Relaxed crystal structures

K2Cu5Te5 (Cmcm), relaxed in r2SCAN+rVV10:
{"group": "Cmcm", "cell": {"a": 4.074, "b": 15.88, "c": 18.612}, "sites": [["K", "8f", 0, 0.0157, 0.1179], ["Cu", "4c", 0, 0.8223, 0.25], ["Cu", "8f", 0, 0.2253, 0.5439], ["Cu", "8f", 0, 0.2975, 0.1476], ["Te", "4c", 0, 0.4183, 0.25], ["Te", "8f", 0, 0.3069, 0.6666], ["Te", "8f", 0, 0.3715, 0.0218]]}

K2Cu2Te5 (Cmcm), relaxed in r2SCAN+rVV10:
{"group": "Cmcm", "cell": {"a": 11.336, "b": 7.699, "c": 11.95}, "sites": [["K", "8e", 0.2046, 0, 0], ["Cu", "8g", 0.1109, 0.4225, 0.25], ["Te", "4c", 0, 0.968, 0.25], ["Te", "8f", 0, 0.3451, 0.0636], ["Te", "8g", 0.1932, 0.7368, 0.25]]}

K2Li2Te5 (Cmcm), relaxed in r2SCAN+rVV10:
{"group": "Cmcm", "cell": {"a": 11.908, "b": 7.783, "c": 12.231}, "sites": [["K", "8e", 0.2057, 0, 0], ["Li", "8g", 0.1153, 0.4361, 0.25], ["Te", "4c", 0, 0.9829, 0.25], ["Te", "8f", 0, 0.3439, 0.0594], ["Te", "8g", 0.184, 0.765, 0.25]]}

AgBiTe2 (I-42d), relaxed in r2SCAN+rVV10:
{"group": "I-42d", "cell": {"a": 6.665, "c": 13.552}, "sites": [["Ag", "4a", 0, 0, 0], ["Bi", "4b", 0, 0, 0.5], ["Te", "8d", 0.2177, 0.25, 0.125]]}

Dy6FeTe2 (P-62m), relaxed in r2SCAN+rVV10:
{"group": "P-62m", "cell": {"a": 8.253, "c": 3.996}, "sites": [["Dy", "3f", 0.4004, 0, 0], ["Dy", "3g", 0.7622, 0, 0.5], ["Fe", "1a", 0, 0, 0], ["Te", "2d", "1/3", "2/3", 0.5]]}
